Relaxed structures: I4/mmm MoSi2(001) on Fdd2 Y3Ge5(011)

13 cells of MoSi2(001) on 2 of Y3Ge5(011), with [2-30] along [01-1]; the film is strained by −0.4% and −4.3% in the plane and +1.4% along its normal. The learned potential PET-MAD placed the film on the substrate, for up to three pairs of terminations. DFT then relaxed up to 6 Å on each side of the interface, with the rest of the substrate held and the rest of the film rigid, and the same atoms of each slab alone.

The interface (60 Ge, 39 Mo, 78 Si and 36 Y atoms), relaxed in r2SCAN+rVV10:
213
Lattice="0 11.0352 0 -11.4888 0 0 0 0 40.32" pbc="T T F"
Y -7.102 3.045 6.867
Y -1.358 3.045 6.867
Y -5.827 8.565 6.874
Y -0.083 8.565 6.874
Ge -9.941 2.397 7.072
Ge -4.197 2.397 7.072
Ge -8.73 7.914 7.085
Ge -2.986 7.914 7.085
Ge -5.81 0.406 7.196
Ge -0.065 0.406 7.196
Ge -7.115 5.92 7.18
Ge -1.371 5.92 7.18
Y -9.985 5.318 8.217
Y -4.241 5.318 8.217
Y -8.688 10.834 8.217
Y -2.943 10.834 8.217
Ge -8.684 2.783 9.3
Ge -2.94 2.783 9.3
Ge -9.99 8.301 9.303
Ge -4.246 8.301 9.303
Ge -6.918 4.728 9.463
Ge -1.173 4.728 9.463
Ge -6.015 10.251 9.476
Ge -0.271 10.251 9.476
Y -11.42 2.055 10.08
Y -5.676 2.055 10.08
Y -7.251 7.568 10.076
Y -1.506 7.568 10.076
Ge -8.226 0.849 10.923
Ge -2.481 0.849 10.923
Ge -10.438 6.369 10.926
Ge -4.694 6.369 10.926
Y -8.617 4.246 11.921
Y -2.872 4.246 11.921
Y -10.053 9.763 11.921
Y -4.308 9.763 11.921
Ge -5.744 3.758 12.538
Ge 0 3.758 12.538
Ge -7.181 9.275 12.538
Ge -1.436 9.275 12.538
Ge -10.047 1.669 12.74
Ge -4.303 1.669 12.74
Ge -8.622 7.186 12.74
Ge -2.878 7.186 12.74
Y -7.101 1.061 13.636
Y -1.357 1.061 13.636
Y -5.824 6.579 13.636
Y -0.079 6.579 13.636
Ge -7.186 4.043 14.617
Ge -1.441 4.043 14.617
Ge -11.484 9.56 14.617
Ge -5.739 9.56 14.617
Ge -9.706 0.442 14.929
Ge -3.962 0.442 14.929
Ge -8.963 5.96 14.929
Ge -3.219 5.96 14.929
Y -10.132 3.311 15.415
Y -4.387 3.311 15.415
Y -8.537 8.829 15.415
Y -2.793 8.829 15.415
Ge -7.527 2.195 16.316
Ge -1.782 2.195 16.316
Ge -11.143 7.713 16.316
Ge -5.398 7.713 16.316
Y -7.166 5.493 17.285
Y -1.399 5.492 17.284
Y -11.477 11.006 17.256
Y -5.805 11.001 17.327
Ge -2.888 10.675 17.67
Ge -4.253 5.028 17.898
Ge -9.975 4.986 17.974
Ge -5.713 2.948 18.113
Ge -11.457 2.964 18.053
Ge -1.467 8.526 18.091
Ge -7.229 8.423 18.212
Ge -8.754 10.485 18.383
Y -8.578 2.332 19.004
Y -4.252 7.787 18.988
Y -2.854 2.273 19.064
Y -10.03 7.696 19.064
Ge -4.155 10.712 19.831
Ge -11.287 1.356 19.937
Ge -1.341 6.936 20.037
Ge -2.868 5.018 20.114
Ge -5.678 1.661 20.261
Ge -8.587 5.251 20.265
Ge -6.947 7.237 20.466
Ge -10.113 10.137 20.666
Y -5.609 4.655 20.78
Y -1.55 9.897 20.77
Y -11.41 4.336 20.858
Y -7.098 10.202 20.936
Ge -1.591 1.944 21.688
Ge -4.6 8.473 21.712
Ge -8.28 2.974 21.753
Ge -10.2 7.528 22.064
Si -1.003 6.966 22.453
Si -3.569 1.925 23.142
Si -10.511 2.711 23.135
Si -1.769 4.534 23.109
Si -8.854 5.303 23.121
Si -4.336 6.135 23.054
Si -7.041 7.88 23.09
Si -9.53 9.774 23.066
Si -0.647 0.244 23.16
Si -7.971 0.972 23.168
Si -6.182 3.516 23.214
Si -2.614 8.705 23.188
Si -5.243 10.433 23.157
Mo -0.351 9.098 24.323
Mo -3.926 4.018 24.424
Mo -11.012 4.862 24.416
Mo -6.568 5.719 24.391
Mo -4.826 8.271 24.443
Mo -7.435 9.967 24.437
Mo -10.1 0.663 24.527
Mo -5.698 1.471 24.514
Mo -1.286 2.319 24.457
Mo -8.339 3.182 24.473
Mo -2.224 6.594 24.502
Mo -9.181 7.436 24.458
Mo -3.05 10.829 24.468
Si -0.835 0.178 25.724
Si -3.479 1.918 25.746
Si -10.578 2.8 25.741
Si -1.719 4.453 25.728
Si -8.79 5.316 25.73
Si -4.4 6.142 25.724
Si -11.42 6.992 25.667
Si -7.032 7.832 25.735
Si -2.585 8.71 25.746
Si -9.673 9.532 25.735
Si -7.889 1.06 25.771
Si -6.137 3.616 25.751
Si -5.238 10.378 25.759
Si -11.003 4.893 27.049
Si -0.379 9.107 27.05
Si -10.114 0.638 27.072
Si -5.688 1.484 27.068
Si -1.273 2.325 27.056
Si -8.353 3.183 27.07
Si -3.919 4.032 27.058
Si -6.586 5.726 27.056
Si -2.154 6.576 27.069
Si -9.234 7.422 27.055
Si -4.81 8.266 27.066
Si -7.462 9.965 27.069
Si -3.042 10.825 27.061
Mo -0.833 0.209 28.394
Mo -7.903 1.058 28.394
Mo -3.485 1.907 28.394
Mo -10.555 2.755 28.394
Mo -6.136 3.604 28.394
Mo -1.717 4.453 28.394
Mo -8.787 5.302 28.394
Mo -4.368 6.151 28.394
Mo -11.438 7 28.394
Mo -7.02 7.849 28.394
Mo -2.601 8.697 28.394
Mo -9.671 9.546 28.394
Mo -5.252 10.395 28.394
Si -10.112 0.633 29.689
Si -5.693 1.482 29.689
Si -1.274 2.33 29.689
Si -8.345 3.179 29.689
Si -3.926 4.028 29.689
Si -10.996 4.877 29.689
Si -6.577 5.726 29.689
Si -2.158 6.575 29.689
Si -9.228 7.424 29.689
Si -4.809 8.273 29.689
Si -0.391 9.121 29.689
Si -7.461 9.97 29.689
Si -3.042 10.819 29.689
Si -0.832 0.207 31.007
Si -7.902 1.056 31.007
Si -3.484 1.905 31.007
Si -10.553 2.754 31.007
Si -6.135 3.603 31.007
Si -1.716 4.452 31.007
Si -8.786 5.301 31.007
Si -4.367 6.149 31.007
Si -11.437 6.998 31.007
Si -7.019 7.847 31.007
Si -2.6 8.696 31.007
Si -9.67 9.545 31.007
Si -5.251 10.394 31.007
Mo -10.112 0.632 32.259
Mo -5.693 1.481 32.259
Mo -1.274 2.33 32.259
Mo -8.344 3.179 32.259
Mo -3.925 4.027 32.259
Mo -10.995 4.876 32.259
Mo -6.577 5.725 32.259
Mo -2.158 6.574 32.259
Mo -9.228 7.423 32.259
Mo -4.809 8.272 32.259
Mo -0.39 9.121 32.259
Mo -7.46 9.97 32.259
Mo -3.042 10.818 32.259
Si -0.829 0.209 33.555
Si -7.899 1.057 33.555
Si -3.48 1.906 33.555
Si -10.55 2.755 33.555
Si -6.131 3.604 33.555
Si -1.713 4.453 33.555
Si -8.783 5.302 33.555
Si -4.364 6.151 33.555
Si -11.434 6.999 33.555
Si -7.015 7.848 33.555
Si -2.596 8.697 33.555
Si -9.666 9.546 33.555
Si -5.248 10.395 33.555

The strained slab of I4/mmm MoSi2(001) alone (39 Mo and 78 Si atoms), relaxed in r2SCAN+rVV10:
117
Lattice="0 11.0352 0 -11.4888 0 0 0 0 24" pbc="T T F"
Si -0.875 0.137 6.799
Si -7.945 0.986 6.799
Si -3.526 1.835 6.799
Si -10.596 2.684 6.799
Si -6.177 3.533 6.799
Si -1.758 4.381 6.8
Si -8.828 5.23 6.799
Si -4.41 6.079 6.8
Si -11.479 6.928 6.799
Si -7.061 7.777 6.8
Si -2.642 8.626 6.8
Si -9.712 9.475 6.8
Si -5.293 10.324 6.8
Mo -10.154 0.562 8.077
Mo -5.735 1.411 8.077
Mo -1.316 2.259 8.077
Mo -8.387 3.108 8.077
Mo -3.968 3.957 8.077
Mo -11.038 4.806 8.077
Mo -6.619 5.655 8.077
Mo -2.2 6.504 8.077
Mo -9.27 7.353 8.077
Mo -4.851 8.201 8.077
Mo -0.433 9.05 8.077
Mo -7.503 9.899 8.077
Mo -3.084 10.748 8.077
Si -0.875 0.138 9.356
Si -7.945 0.986 9.356
Si -3.526 1.835 9.356
Si -10.596 2.684 9.356
Si -6.177 3.533 9.356
Si -1.758 4.382 9.356
Si -8.829 5.231 9.356
Si -4.41 6.08 9.356
Si -11.48 6.928 9.356
Si -7.061 7.777 9.356
Si -2.642 8.626 9.356
Si -9.712 9.475 9.356
Si -5.293 10.324 9.356
Si -10.155 0.563 10.668
Si -5.736 1.412 10.668
Si -1.317 2.261 10.668
Si -8.387 3.11 10.668
Si -3.969 3.959 10.668
Si -11.039 4.807 10.668
Si -6.62 5.656 10.668
Si -2.201 6.505 10.668
Si -9.271 7.354 10.668
Si -4.852 8.203 10.668
Si -0.434 9.052 10.668
Si -7.504 9.901 10.668
Si -3.085 10.749 10.668
Mo -0.876 0.139 12
Mo -7.946 0.988 12
Mo -3.527 1.837 12
Mo -10.597 2.686 12
Mo -6.178 3.534 12
Mo -1.76 4.383 12
Mo -8.83 5.232 12
Mo -4.411 6.081 12
Mo -11.481 6.93 12
Mo -7.062 7.779 12
Mo -2.643 8.627 12
Mo -9.713 9.476 12
Mo -5.295 10.325 12
Si -10.155 0.563 13.296
Si -5.736 1.412 13.296
Si -1.317 2.261 13.296
Si -8.387 3.11 13.296
Si -3.968 3.958 13.296
Si -11.038 4.807 13.296
Si -6.62 5.656 13.296
Si -2.201 6.505 13.296
Si -9.271 7.354 13.296
Si -4.852 8.203 13.296
Si -0.433 9.052 13.296
Si -7.503 9.9 13.296
Si -3.084 10.749 13.296
Si -0.875 0.138 14.613
Si -7.945 0.986 14.613
Si -3.526 1.835 14.613
Si -10.596 2.684 14.613
Si -6.177 3.533 14.613
Si -1.759 4.382 14.613
Si -8.829 5.231 14.613
Si -4.41 6.08 14.613
Si -11.48 6.928 14.613
Si -7.061 7.777 14.613
Si -2.642 8.626 14.613
Si -9.712 9.475 14.613
Si -5.294 10.324 14.613
Mo -10.154 0.562 15.865
Mo -5.735 1.411 15.865
Mo -1.317 2.26 15.865
Mo -8.387 3.109 15.865
Mo -3.968 3.958 15.865
Mo -11.038 4.806 15.865
Mo -6.619 5.655 15.865
Mo -2.2 6.504 15.865
Mo -9.27 7.353 15.865
Mo -4.851 8.202 15.865
Mo -0.433 9.051 15.865
Mo -7.503 9.9 15.865
Mo -3.084 10.748 15.865
Si -0.871 0.139 17.162
Si -7.941 0.988 17.162
Si -3.523 1.836 17.162
Si -10.593 2.685 17.162
Si -6.174 3.534 17.162
Si -1.755 4.383 17.162
Si -8.825 5.232 17.162
Si -4.406 6.081 17.162
Si -11.476 6.929 17.162
Si -7.058 7.778 17.162
Si -2.639 8.627 17.162
Si -9.709 9.476 17.162
Si -5.29 10.325 17.162

The interface (60 Ge, 39 Mo, 78 Si and 36 Y atoms), relaxed in r2SCAN+rVV10:
213
Lattice="0 11.0352 0 -11.4888 0 0 0 0 40.96" pbc="T T F"
Ge -7.074 0.199 6.746
Ge -1.33 0.199 6.746
Ge -5.862 5.717 6.739
Ge -0.118 5.717 6.739
Y -7 3.05 7.867
Y -1.255 3.05 7.867
Y -5.93 8.567 7.869
Y -0.185 8.567 7.869
Ge -9.88 2.432 8.384
Ge -4.136 2.432 8.384
Ge -8.793 7.954 8.391
Ge -3.049 7.954 8.391
Ge -11.367 0.423 8.616
Ge -5.623 0.423 8.616
Ge -7.309 5.94 8.613
Ge -1.564 5.94 8.613
Y -10.067 5.293 9.46
Y -4.323 5.293 9.46
Y -8.605 10.812 9.46
Y -2.861 10.812 9.46
Ge -8.587 2.794 10.505
Ge -2.843 2.794 10.505
Ge -10.091 8.312 10.507
Ge -4.346 8.312 10.507
Ge -6.863 4.711 10.824
Ge -1.118 4.711 10.824
Ge -6.069 10.233 10.831
Ge -0.324 10.233 10.831
Y -11.379 2.056 11.312
Y -5.635 2.056 11.312
Y -7.293 7.572 11.306
Y -1.549 7.572 11.306
Ge -8.27 0.924 12.183
Ge -2.526 0.924 12.183
Ge -10.399 6.442 12.183
Ge -4.655 6.442 12.183
Y -8.617 4.246 13.158
Y -2.872 4.246 13.158
Y -10.053 9.763 13.158
Y -4.308 9.763 13.158
Ge -5.744 3.758 13.775
Ge 0 3.758 13.775
Ge -7.181 9.275 13.775
Ge -1.436 9.275 13.775
Ge -10.047 1.669 13.976
Ge -4.303 1.669 13.976
Ge -8.622 7.186 13.976
Ge -2.878 7.186 13.976
Y -7.101 1.061 14.872
Y -1.357 1.061 14.872
Y -5.824 6.579 14.872
Y -0.079 6.579 14.872
Ge -7.186 4.043 15.854
Ge -1.441 4.043 15.854
Ge -11.484 9.56 15.854
Ge -5.739 9.56 15.854
Ge -9.706 0.442 16.165
Ge -3.962 0.442 16.165
Ge -8.963 5.96 16.165
Ge -3.219 5.96 16.165
Y -10.132 3.311 16.651
Y -4.387 3.311 16.651
Y -8.537 8.829 16.651
Y -2.793 8.829 16.651
Ge -5.369 7.69 17.544
Ge -7.495 2.236 17.622
Ge -1.691 2.304 17.644
Ge -11.147 7.752 17.637
Y -7.167 5.464 18.501
Y -1.445 5.524 18.477
Y -11.475 11.017 18.525
Y -5.776 11.011 18.498
Ge -10.07 5.176 19.002
Ge -4.268 5.108 19.129
Ge -2.913 10.723 19.127
Ge -7.22 8.43 19.221
Ge -8.652 10.542 19.182
Ge -1.538 8.518 19.29
Ge -5.599 2.93 19.376
Ge -11.407 2.967 19.403
Y -4.303 7.845 20.258
Y -8.72 2.254 20.387
Y -2.856 2.346 20.479
Y -10.02 7.797 20.551
Ge -8.543 5.057 21.318
Ge -7.079 7.064 21.28
Ge -10.166 10.707 21.328
Ge -4.403 10.678 21.274
Ge -2.865 5.203 21.37
Ge -1.402 7.248 21.458
Ge -6.029 1.583 21.664
Y -5.719 4.575 21.824
Y -11.361 4.753 21.759
Y -7.29 9.934 21.814
Y -1.562 10.216 21.833
Ge -0.3 1.844 22.283
Si -9.682 2.2 23.735
Si -10.322 6.483 23.708
Si -8.96 8.627 23.688
Si -4.35 9.797 23.747
Si -2.607 1.253 23.766
Si -8.007 4.725 23.799
Si -3.461 5.478 23.796
Si -6.302 7.165 23.761
Si -1.734 7.989 23.818
Si -11.198 10.563 23.85
Si -6.831 0.528 23.938
Si -5.226 2.726 23.865
Si -0.938 3.661 23.955
Mo -5.655 5.049 25.038
Mo -10.113 4.228 25.147
Mo -1.274 5.894 25.088
Mo -6.529 9.289 25.063
Mo -2.149 10.144 25.068
Mo -9.144 11.009 25.123
Mo -0.345 1.626 25.184
Mo -7.458 2.55 25.191
Mo -3.05 3.312 25.196
Mo -3.929 7.609 25.156
Mo -10.991 8.441 25.204
Mo -4.76 0.793 25.284
Mo -8.326 6.754 25.265
Si -9.649 2.084 26.422
Si -3.462 5.478 26.417
Si -10.552 6.322 26.438
Si -6.111 7.171 26.425
Si -1.727 8.018 26.426
Si -8.763 8.895 26.425
Si -4.34 9.697 26.447
Si -11.408 10.56 26.442
Si -6.978 0.386 26.462
Si -2.538 1.211 26.457
Si -5.256 2.947 26.466
Si -0.81 3.775 26.456
Si -7.9 4.64 26.458
Si -4.78 0.81 27.788
Si -0.356 1.654 27.77
Si -7.447 2.506 27.766
Si -3.026 3.35 27.765
Si -10.09 4.205 27.762
Si -5.668 5.06 27.766
Si -1.263 5.905 27.755
Si -8.331 6.759 27.781
Si -3.905 7.591 27.752
Si -10.968 8.441 27.766
Si -6.556 9.289 27.767
Si -2.134 10.138 27.768
Si -9.207 10.999 27.754
Mo -6.997 0.383 29.097
Mo -2.578 1.232 29.097
Mo -9.648 2.081 29.097
Mo -5.23 2.93 29.097
Mo -0.811 3.779 29.097
Mo -7.881 4.628 29.097
Mo -3.462 5.476 29.097
Mo -10.532 6.325 29.097
Mo -6.113 7.174 29.097
Mo -1.695 8.023 29.097
Mo -8.765 8.872 29.097
Mo -4.346 9.721 29.097
Mo -11.416 10.57 29.097
Si -4.787 0.807 30.393
Si -0.368 1.656 30.393
Si -7.438 2.505 30.393
Si -3.02 3.354 30.393
Si -10.09 4.203 30.393
Si -5.671 5.051 30.393
Si -1.252 5.9 30.393
Si -8.322 6.749 30.393
Si -3.903 7.598 30.393
Si -10.973 8.447 30.393
Si -6.555 9.296 30.393
Si -2.136 10.145 30.393
Si -9.206 10.994 30.393
Si -6.996 0.382 31.71
Si -2.577 1.231 31.71
Si -9.647 2.079 31.71
Si -5.229 2.928 31.71
Si -0.81 3.777 31.71
Si -7.88 4.626 31.71
Si -3.461 5.475 31.71
Si -10.531 6.324 31.71
Si -6.112 7.173 31.71
Si -1.694 8.021 31.71
Si -8.764 8.87 31.71
Si -4.345 9.719 31.71
Si -11.415 10.568 31.71
Mo -4.787 0.806 32.962
Mo -0.368 1.655 32.962
Mo -7.438 2.504 32.962
Mo -3.019 3.353 32.962
Mo -10.089 4.202 32.962
Mo -5.67 5.051 32.962
Mo -1.252 5.9 32.962
Mo -8.322 6.748 32.962
Mo -3.903 7.597 32.962
Mo -10.973 8.446 32.962
Mo -6.554 9.295 32.962
Mo -2.135 10.144 32.962
Mo -9.205 10.993 32.962
Si -6.993 0.383 34.259
Si -2.574 1.232 34.259
Si -9.644 2.081 34.259
Si -5.225 2.929 34.259
Si -0.806 3.778 34.259
Si -7.877 4.627 34.259
Si -3.458 5.476 34.259
Si -10.528 6.325 34.259
Si -6.109 7.174 34.259
Si -1.69 8.023 34.259
Si -8.76 8.871 34.259
Si -4.341 9.72 34.259
Si -11.412 10.569 34.259
